Relaxed surfaces of BiCuOSe (P4/nmm)

Miller indices refer to the conventional cell with roughly a = 3.9 Å, c = 8.9 Å. A slab's termination, or an adsorbate's site, needn't be the most stable one. Unless it was free, the lattice is the bulk crystal's, which may come from another functional.

A (102) slab (8 Bi, 8 Cu, 8 O and 8 Se atoms), relaxed in r2SCAN+rVV10:
32
Lattice="3.9024 0 0 0 11.8788 0 0 0 24.7565" pbc="T T F"
O 2.927 8.707 7.379
Se 2.927 0.241 7.537
Cu 2.927 2.592 7.93
Bi 2.927 6.59 7.948
Se 0.976 3.923 8.218
Bi 0.976 9.665 8.172
Cu 0.976 1.195 8.705
O 0.976 7.4 8.731
Cu 2.927 0.143 10.011
O 2.927 6.155 10.137
Se 2.927 9.628 10.648
Bi 2.927 3.884 10.754
Bi 0.976 7.01 11.086
Se 0.976 1.362 11.212
O 0.976 4.858 11.633
Cu 0.976 10.823 11.626
O 2.927 3.515 13.124
Cu 2.927 9.429 13.13
Se 2.927 7.011 13.545
Bi 2.927 1.363 13.67
Bi 0.976 4.489 14.003
Se 0.976 10.624 14.108
O 0.976 2.218 14.62
Cu 0.976 8.23 14.745
O 2.927 0.973 16.026
Cu 2.927 7.178 16.052
Se 2.927 4.45 16.538
Bi 2.927 10.587 16.584
Bi 0.976 1.783 16.808
Cu 0.976 5.781 16.826
Se 0.976 8.132 17.22
O 0.976 11.545 17.378

A (101) slab (6 Bi, 6 Cu, 6 O and 6 Se atoms), relaxed in r2SCAN+rVV10:
24
Lattice="3.9024 0 0 0 9.7682 0 0 0 24.4056" pbc="T T F"
Bi 2.927 5.759 7.408
O 0.976 6.876 7.707
Se 0.976 3.509 8.142
Cu 2.927 2.157 8.391
Se 2.927 9.614 8.795
O 2.927 6.191 9.479
Cu 0.976 1.096 9.673
Bi 0.976 7.473 9.841
Bi 2.927 4.267 10.917
Cu 2.927 0.56 11.252
O 0.976 5.459 11.301
Se 0.976 2.025 11.946
Se 2.927 8.157 12.46
O 2.927 4.724 13.104
Cu 0.976 9.622 13.154
Bi 0.976 5.915 13.489
Bi 2.927 2.71 14.565
Cu 2.927 9.086 14.732
O 0.976 3.991 14.927
Se 0.976 0.568 15.611
Cu 0.976 8.025 16.014
Se 2.927 6.673 16.264
O 2.927 3.307 16.699
Bi 0.976 4.423 16.998

A (100) slab (6 Bi, 6 Cu, 6 O and 6 Se atoms), relaxed in r2SCAN+rVV10:
24
Lattice="3.9024 0 0 0 8.9548 0 0 0 24.2161" pbc="T T F"
Se 2.927 6.109 7.112
O 0.976 0.152 7.236
Bi 2.927 1.301 7.403
Cu 0.976 4.91 7.719
Bi 0.976 7.686 8.905
O 2.927 0.079 9.147
Se 0.976 2.947 9.052
Cu 2.927 4.686 9.231
Cu 0.976 4.492 11.072
O 0.976 0.026 11.157
Bi 2.927 1.22 11.219
Se 2.927 6.03 11.211
Se 0.976 2.925 13.006
Bi 0.976 7.735 12.997
Cu 2.927 4.463 13.144
O 2.927 8.929 13.059
Cu 0.976 4.269 14.985
O 0.976 8.875 15.069
Se 2.927 6.008 15.164
Bi 2.927 1.269 15.311
Cu 2.927 4.045 16.497
Bi 0.976 7.654 16.813
O 2.927 8.803 16.98
Se 0.976 2.846 17.104

A (201) slab (12 Bi, 12 Cu, 12 O and 12 Se atoms), relaxed in r2SCAN+rVV10:
48
Lattice="3.9024 0 0 0 18.3299 0 0 0 25.8989" pbc="T T F"
Se 0.976 5.645 7.562
Cu 2.927 4.362 7.933
Bi 2.927 16.516 8.062
O 0.976 17.664 8.145
O 2.927 8.558 8.164
Bi 0.976 9.634 8.549
Se 2.927 2.112 8.764
Se 0.976 14.38 9.087
Cu 0.976 3.691 9.297
Bi 2.927 6.842 9.567
Cu 2.927 13.138 9.589
O 2.927 17.248 10.032
Bi 0.976 0.337 10.111
O 0.976 8.17 10.06
Se 2.927 11.006 10.52
Cu 2.927 3.302 10.952
Cu 0.976 12.494 11.124
Se 0.976 4.823 11.484
Bi 2.927 15.68 11.813
O 2.927 7.719 12.027
O 0.976 16.865 12.012
Bi 0.976 8.877 12.342
Se 2.927 1.401 12.664
Cu 2.927 12.115 12.947
Cu 0.976 2.892 12.952
Se 0.976 13.606 13.234
Bi 2.927 6.13 13.557
O 0.976 7.288 13.872
O 2.927 16.472 13.887
Bi 0.976 17.656 14.086
Se 2.927 10.184 14.415
Cu 2.927 2.512 14.775
Cu 0.976 11.704 14.947
Se 0.976 4.001 15.379
O 2.927 6.837 15.839
Bi 2.927 14.67 15.788
O 0.976 16.088 15.867
Cu 0.976 1.868 16.31
Bi 0.976 8.164 16.332
Cu 2.927 11.316 16.602
Se 2.927 0.626 16.812
Se 0.976 12.894 17.135
Bi 2.927 5.373 17.35
O 0.976 6.448 17.734
O 2.927 15.673 17.754
Bi 0.976 16.82 17.837
Cu 0.976 10.645 17.966
Se 2.927 9.362 18.337
